Relaxed surfaces of Rb4Zn9Sb14 (P23)

Miller indices refer to the conventional cell with roughly a = 11.7 Å. A slab's termination, or an adsorbate's site, needn't be the most stable one. Unless it was free, the lattice is the bulk crystal's, which may come from another functional.

A (111) slab (16 Rb, 56 Sb and 36 Zn atoms), relaxed in r2SCAN with the first 52 atoms held:
108
Lattice="16.6079 0 0 8.3039 14.3828 0 0 0 30.5137" pbc="T T F"
Sb 7.26 2.457 12.343
Sb 10.85 5.059 12.343
Sb 6.801 6.867 12.343
Zn 16.608 9.589 12.273
Zn 3.167 1.828 13.121
Zn 13.441 1.828 13.121
Zn 8.304 10.726 13.121
Sb 17.723 3.518 13.161
Sb 10.793 11.658 13.161
Sb 21.308 13.59 13.161
Rb 14.424 6.055 13.435
Zn 18.79 6.054 13.436
Zn 12.456 9.465 13.436
Rb 20.76 9.464 13.435
Rb 14.64 13.247 13.435
Zn 18.577 13.246 13.436
Zn 5.173 2.987 13.94
Zn 11.435 2.987 13.94
Zn 8.304 8.409 13.94
Sb 9.348 1.304 13.973
Sb 4.759 5.636 13.973
Sb 10.805 7.444 13.973
Sb 15.492 2.429 14.701
Zn 16.608 9.589 14.73
Sb 23.366 12.202 14.701
Sb 10.965 14.135 14.701
Rb 8.304 4.794 15.219
Sb 17.551 7.259 15.595
Sb 14.119 9.936 15.595
Sb 18.154 11.57 15.595
Sb 0 0 15.784
Zn 8.304 1.45 16.401
Sb 5.758 2.171 16.427
Sb 11.849 3.901 16.427
Zn 5.408 6.466 16.401
Zn 11.2 6.466 16.401
Sb 7.305 8.311 16.427
Zn 4.152 0.123 17.001
Rb 12.456 0.125 17.002
Rb 2.184 3.533 17.002
Zn 14.425 3.534 17.001
Zn 6.335 10.726 17.001
Rb 10.272 10.725 17.002
Sb 13.379 7.724 17.29
Sb 19.837 7.724 17.29
Sb 16.608 13.317 17.29
Sb 15.665 5.971 17.417
Sb 20.212 10.581 17.417
Sb 13.947 12.214 17.417
Sb 9.806 2.774 18.132
Sb 5.803 4.503 18.132
Sb 9.303 7.106 18.132
Rb 16.608 9.589 8.404
Zn 0 0 8.616
Sb 14.021 0.443 8.775
Sb 1.678 2.019 8.775
Sb 9.213 11.921 8.775
Sb 13.916 7.171 9.354
Sb 20.048 8.466 9.354
Sb 15.86 13.129 9.354
Zn 16.251 6.285 10.102
Zn 19.647 10.932 10.102
Zn 13.925 11.549 10.102
Rb 10.442 1.171 10.404
Sb 16.616 3.686 10.435
Rb 4.097 4.754 10.404
Rb 10.373 8.457 10.404
Sb 11.492 12.533 10.435
Sb 21.716 12.547 10.435
Zn 6.337 0.718 10.56
Zn 12.817 5.129 10.56
Zn 5.757 8.536 10.56
Sb 3.64 0.934 10.653
Sb 13.979 2.686 10.653
Sb 7.292 10.763 10.653
Sb 18.136 7.602 11.351
Sb 14.124 9.258 11.351
Sb 17.564 11.905 11.351
Zn 8.304 4.794 11.692
Rb 0 0 11.95
Zn 0 0 18.482
Zn 8.304 4.794 18.696
Rb 16.608 9.589 18.723
Sb 2.521 0.321 19.1
Sb 15.069 2.023 19.1
Sb 7.321 12.039 19.1
Zn 10.787 1.019 19.847
Zn 3.793 4.532 19.847
Zn 10.332 8.832 19.847
Sb 19.01 6.871 19.934
Sb 13.053 8.867 19.934
Sb 17.76 13.028 19.934
Zn 16.45 6.062 20.014
Zn 19.741 11.215 20.014
Zn 13.633 11.488 20.014
Rb 6.01 1.022 20.267
Zn 16.802 3.664 20.317
Rb 12.718 4.694 20.267
Rb 6.184 8.667 20.267
Zn 11.38 12.383 20.317
Zn 21.642 12.719 20.317
Sb 13.129 0.906 20.898
Sb 2.524 2.559 20.898
Sb 9.259 10.917 20.898
Sb 14.922 7.493 21.619
Sb 19.265 9.176 21.619
Sb 15.636 12.096 21.619
Sb 16.608 9.589 22.67

A (111) slab (16 Rb, 56 Sb and 36 Zn atoms), relaxed in r2SCAN with the first 49 atoms held:
108
Lattice="16.6079 0 0 8.3039 14.3828 0 0 0 30.0617" pbc="T T F"
Zn 2.896 1.672 12.68
Zn 13.712 1.672 12.68
Sb 15.609 3.517 12.706
Zn 8.304 11.038 12.68
Sb 22.365 11.76 12.706
Sb 11.849 13.489 12.706
Zn 14.639 5.931 13.279
Rb 18.576 5.93 13.281
Rb 12.456 9.713 13.281
Zn 20.76 9.712 13.279
Zn 14.425 13.123 13.279
Rb 18.792 13.122 13.281
Sb 5.075 2.93 13.569
Sb 11.533 2.93 13.569
Sb 8.304 8.523 13.569
Sb 7.361 1.177 13.696
Sb 11.908 5.786 13.696
Sb 5.643 7.42 13.696
Sb 17.607 2.312 14.41
Sb 9.806 12.362 14.41
Sb 22.411 14.092 14.41
Zn 16.608 9.589 14.73
Rb 8.304 4.794 14.887
Zn 0 0 15.332
Sb 15.564 7.251 15.401
Sb 19.154 9.853 15.401
Sb 15.105 11.661 15.401
Zn 8.304 1.138 16.18
Sb 10.793 2.069 16.22
Sb 4.7 4.002 16.22
Zn 5.137 6.623 16.18
Zn 11.471 6.623 16.18
Sb 9.42 8.312 16.22
Rb 14.64 3.658 16.494
Zn 18.577 3.657 16.495
Zn 10.487 10.849 16.495
Rb 22.728 10.85 16.494
Rb 12.456 14.258 16.494
Zn 20.76 14.26 16.495
Sb 17.652 6.098 17.032
Zn 13.477 7.781 16.999
Zn 19.739 7.781 16.999
Sb 13.063 10.43 17.032
Sb 19.109 12.238 17.032
Zn 16.608 13.204 16.999
Zn 0 0 17.789
Sb 6.758 2.614 17.76
Sb 10.965 4.546 17.76
Sb 7.188 7.223 17.76
Zn 0 0 8.252
Sb 2.602 0.447 8.413
Sb 14.92 2.03 8.413
Sb 7.39 11.906 8.413
Sb 19.121 7.066 9.194
Sb 13.166 8.673 9.194
Sb 17.536 13.027 9.194
Rb 5.94 0.975 9.775
Rb 12.793 4.657 9.775
Zn 16.847 5.864 9.806
Rb 6.179 8.751 9.775
Zn 13.262 11.243 9.806
Zn 19.714 11.658 9.806
Zn 16.437 3.39 10.093
Zn 22.061 12.539 10.093
Zn 11.326 12.836 10.093
Zn 10.5 0.673 10.174
Sb 13.118 0.783 10.248
Sb 2.423 2.631 10.248
Zn 3.637 4.953 10.174
Zn 10.775 8.756 10.174
Sb 9.371 10.969 10.248
Sb 15.012 7.455 11.011
Sb 19.253 9.273 11.011
Sb 15.559 12.037 11.011
Zn 8.304 4.794 11.386
Rb 0 0 11.549
Sb 9.269 2.414 11.843
Sb 5.76 5.148 11.843
Sb 9.882 6.82 11.843
Sb 16.608 9.589 12.047
Rb 16.608 9.589 18.218
Sb 14.103 0.277 18.626
Sb 1.492 2.031 18.626
Sb 9.317 12.076 18.626
Sb 8.304 4.794 18.984
Sb 14.175 7.006 19.471
Sb 20.061 8.773 19.471
Sb 15.588 12.987 19.471
Zn 5.888 0.804 19.592
Zn 12.968 4.697 19.592
Zn 16.713 6.113 19.561
Zn 6.056 8.882 19.592
Zn 13.545 11.235 19.561
Zn 19.565 11.418 19.561
Rb 10.411 0.844 19.907
Rb 3.829 4.945 19.907
Rb 10.672 8.594 19.907
Sb 3.446 0.975 20.471
Sb 14.041 2.497 20.471
Sb 7.425 10.911 20.471
Sb 16.699 3.581 20.57
Sb 11.36 12.513 20.57
Sb 21.765 12.671 20.57
Sb 18.244 7.513 21.267
Sb 13.992 9.209 21.267
Sb 17.587 12.043 21.267
Zn 16.608 9.589 21.467
Rb 0 0 21.894

A (100) slab (8 Rb, 28 Sb and 18 Zn atoms), relaxed in r2SCAN with the first 21 atoms held:
54
Lattice="11.7435 0 0 0 11.7435 0 0 0 27.7656" pbc="T T F"
Sb 10.288 0.122 11.714
Zn 8.086 3.658 11.73
Zn 3.658 8.086 11.73
Sb 1.456 11.622 11.714
Zn 3.824 3.824 11.896
Zn 7.92 7.92 11.896
Sb 9.441 5.84 12.5
Sb 2.303 5.904 12.5
Zn 3.087 0 13.944
Zn 8.657 0 13.944
Sb 7.316 2.303 13.912
Rb 0 3.089 13.944
Rb 5.872 5.872 13.944
Rb 0 8.655 13.944
Sb 4.427 9.441 13.912
Sb 4.427 2.303 13.976
Sb 7.316 9.441 13.976
Sb 2.303 5.84 15.388
Sb 9.441 5.904 15.388
Zn 7.92 3.824 15.992
Zn 3.824 7.92 15.992
Rb 11.737 11.734 7.691
Sb 3.406 1.371 7.897
Sb 8.31 10.37 7.926
Sb 8.062 1.459 8.238
Sb 3.642 10.289 8.185
Rb 8.865 5.803 8.447
Zn 5.683 2.4 8.579
Zn 6.008 9.343 8.58
Sb 11.712 3.732 9.499
Sb 0.041 7.997 9.46
Zn 9.75 2.142 10.095
Zn 1.986 9.608 10.06
Sb 5.927 4.413 10.315
Sb 5.805 7.323 10.319
Sb 2.219 2.29 10.352
Sb 9.54 9.45 10.365
Zn 0.006 5.879 11.157
Rb 5.866 11.737 11.188
Zn 4.051 3.961 15.999
Zn 7.708 7.78 16.005
Sb 10.293 0.09 16.089
Sb 1.442 11.712 16.086
Zn 11.736 5.898 16.763
Rb 5.869 11.68 16.872
Zn 1.019 2.072 17.506
Zn 10.698 9.749 17.52
Sb 5.958 4.437 17.689
Sb 5.809 7.309 17.689
Sb 2.474 9.52 17.714
Sb 9.256 2.264 17.758
Sb 11.432 3.89 18.587
Sb 0.265 7.927 18.581
Rb 2.974 5.611 19.429

A (110) slab (16 Rb, 56 Sb and 36 Zn atoms), relaxed in r2SCAN with the first 60 atoms held:
108
Lattice="11.7435 0 0 0 16.6079 0 0 0 33.5642" pbc="T T F"
Sb 3.642 9.42 12.438
Sb 2.303 15.564 12.494
Sb 9.441 15.609 12.539
Sb 8.102 9.247 12.611
Sb 0.122 11.908 13.041
Sb 5.84 13.063 12.998
Rb 0 1.968 13.463
Zn 0 14.639 13.464
Rb 5.872 6.12 13.679
Zn 5.872 10.487 13.678
Sb 4.427 2.546 13.996
Sb 7.316 2.501 14.041
Sb 1.456 5.643 13.984
Sb 10.288 5.815 14.156
Zn 3.824 0 14.391
Zn 8.086 0 14.626
Sb 2.283 8.304 14.724
Zn 9.504 8.304 14.662
Sb 5.904 15.105 15.04
Sb 11.622 9.85 15.099
Zn 3.087 4.152 15.647
Zn 8.657 4.152 15.647
Rb 3.089 12.456 15.647
Rb 8.655 12.456 15.647
Sb 11.622 15.062 16.195
Sb 5.904 9.806 16.254
Sb 2.283 0 16.57
Zn 9.504 0 16.632
Zn 8.086 8.304 16.668
Zn 3.824 8.304 16.903
Sb 10.288 2.489 17.138
Sb 1.456 2.661 17.31
Sb 4.427 5.758 17.298
Sb 7.316 5.803 17.253
Rb 5.872 2.184 17.615
Zn 5.872 14.425 17.616
Rb 0 6.336 17.831
Zn 0 10.273 17.83
Sb 5.84 11.849 18.296
Sb 0.122 13.004 18.253
Sb 8.102 15.665 18.683
Sb 2.303 9.348 18.8
Sb 9.441 9.303 18.755
Sb 3.642 15.492 18.856
Rb 0 0 19.799
Zn 2.239 3.167 19.799
Sb 9.46 3.229 19.799
Zn 3.658 5.173 19.799
Zn 7.92 5.408 19.799
Rb 5.872 8.304 19.799
Zn 7.92 11.2 19.799
Zn 3.658 11.435 19.799
Zn 2.239 13.441 19.799
Sb 9.46 13.379 19.799
Sb 3.642 1.116 20.742
Sb 2.303 7.26 20.798
Sb 9.441 7.305 20.843
Sb 8.102 0.943 20.915
Sb 0.122 3.604 21.345
Sb 5.84 4.759 21.301
Sb 5.908 1.825 7.74
Zn 4.207 0.101 8.712
Zn 7.598 0.074 8.719
Sb 4.542 14.124 8.78
Sb 7.399 14.08 8.904
Rb 5.864 10.757 9.535
Rb 11.68 14.499 9.609
Sb 0.032 4.789 9.744
Sb 5.879 3.58 9.979
Zn 0.007 2.218 10.111
Zn 5.849 6.206 10.177
Sb 2.273 0.948 10.423
Sb 3.569 7.426 10.397
Sb 8.175 7.409 10.413
Sb 9.46 1 10.483
Rb 11.728 8.478 11.127
Zn 1.941 5.587 11.344
Sb 9.585 11.401 11.334
Zn 3.794 13.668 11.251
Zn 3.883 2.758 11.413
Sb 9.529 5.088 11.44
Zn 7.934 2.915 11.489
Zn 8.019 13.586 11.468
Rb 5.948 16.506 11.611
Zn 2.451 11.686 11.697
Zn 5.901 2.187 21.528
Rb 5.782 14.181 21.691
Zn 0.007 6.441 21.87
Rb 0.186 10.091 21.916
Sb 4.424 10.774 22.327
Sb 1.533 14.077 22.297
Sb 7.313 10.798 22.374
Sb 10.351 14.128 22.454
Zn 7.683 8.201 22.633
Zn 9.907 0.106 22.658
Zn 3.704 8.235 22.902
Sb 2.487 0.047 23.189
Sb 0.08 1.667 23.491
Sb 5.828 6.609 23.521
Rb 8.86 4.471 23.737
Zn 9.266 12.006 23.704
Zn 2.583 12.063 23.742
Rb 2.941 4.423 23.813
Sb 0.038 6.535 24.535
Zn 10.549 8.666 25.037
Sb 2.29 8.149 25.201
Sb 1.451 10.885 25.747
Sb 10.356 11.049 25.834

A (210) slab (16 Rb, 56 Sb and 36 Zn atoms), relaxed in r2SCAN with the first 46 atoms held:
108
Lattice="11.7435 0 0 0 26.2593 0 0 0 27.7851" pbc="T T F"
Sb 1.456 19.067 11.682
Zn 0 5.387 11.821
Sb 8.102 15.214 11.845
Rb 5.872 18.518 11.821
Sb 11.622 0.327 11.858
Sb 3.642 14.995 11.954
Sb 9.46 12.692 12.181
Zn 2.239 12.751 12.2
Sb 4.427 22.009 12.65
Sb 7.316 22.066 12.621
Zn 8.086 24.623 12.858
Sb 5.904 26.18 12.94
Rb 0 9.122 13.065
Zn 3.824 24.549 13.08
Rb 3.089 2.626 13.202
Rb 8.655 2.626 13.202
Rb 0 15.756 13.202
Zn 3.824 6.962 13.324
Rb 0 22.389 13.339
Sb 5.904 5.331 13.464
Zn 8.086 6.888 13.546
Sb 7.316 9.445 13.783
Sb 4.427 9.503 13.754
Zn 2.239 18.76 14.203
Sb 9.46 18.819 14.223
Sb 3.642 16.516 14.449
Sb 11.622 4.925 14.546
Rb 5.872 12.993 14.583
Sb 8.102 16.297 14.558
Zn 0 26.124 14.582
Sb 1.456 12.444 14.721
Zn 3.658 20.663 14.838
Sb 10.288 12.553 14.94
Zn 7.92 20.886 14.912
Sb 2.303 24.939 15.21
Sb 9.441 24.911 15.153
Sb 2.283 6.273 15.39
Zn 9.504 6.253 15.449
Sb 5.84 1.212 15.523
Zn 5.872 3.871 15.693
Sb 0.122 2.321 15.848
Zn 3.087 10.504 15.828
Zn 8.657 10.504 15.828
Sb 0.122 18.686 15.808
Rb 5.872 23.633 15.828
Zn 5.872 17.136 15.963
Rb 11.721 26.222 7.835
Rb 0.007 6.437 8.3
Sb 9.59 2.913 8.767
Sb 3.748 0.487 9.057
Sb 0.116 15.311 9.114
Zn 2.473 2.715 9.226
Sb 7.973 0.66 9.313
Sb 1.358 23.083 9.356
Sb 10.273 23.11 9.617
Zn 3.43 4.843 9.77
Sb 9.301 9.1 9.811
Zn 11.643 10.165 9.841
Sb 2.308 9.228 9.856
Sb 5.821 11.722 10.015
Sb 2.422 16.806 10.042
Zn 8.216 4.696 10.098
Rb 5.829 7.881 10.354
Zn 9.976 16.481 10.467
Sb 0.122 2.89 10.576
Sb 0.135 12.817 10.565
Zn 5.753 1.419 10.676
Zn 9.549 25.392 10.703
Sb 5.778 4.122 10.865
Zn 2.563 21.373 10.874
Zn 5.909 14.002 11.025
Zn 9.19 21.261 10.98
Sb 2.3 25.281 10.962
Sb 2.254 6.709 11.226
Sb 9.488 6.651 11.327
Zn 7.787 10.657 11.429
Zn 3.815 10.762 11.469
Sb 10.308 18.914 11.465
Sb 5.857 19.835 16.125
Zn 9.654 14.824 16.182
Sb 2.297 14.713 16.291
Sb 10.296 8.484 16.474
Sb 2.33 22.343 16.505
Sb 9.407 22.377 16.524
Zn 11.736 21.274 16.644
Zn 8.005 0.246 16.806
Sb 1.333 8.586 16.811
Zn 3.817 0.119 16.892
Zn 2.611 2.48 16.926
Sb 8.089 4.639 16.969
Rb 6.102 7.904 17.079
Sb 3.806 4.761 17.243
Sb 11.693 16.169 17.233
Sb 9.573 2.333 17.572
Zn 7.64 14.241 17.638
Sb 4.555 11.415 17.888
Sb 7.394 11.64 17.851
Zn 4.439 13.968 17.881
Rb 11.704 25.268 18.229
Rb 3.124 18.447 18.266
Rb 8.629 18.381 18.334
Sb 5.887 16.01 18.363
Zn 4.114 22.79 18.488
Zn 7.591 22.828 18.507
Sb 5.885 20.854 18.819
Sb 7.328 25.31 19.135
Sb 4.449 25.269 19.209
Rb 5.934 2.458 19.254
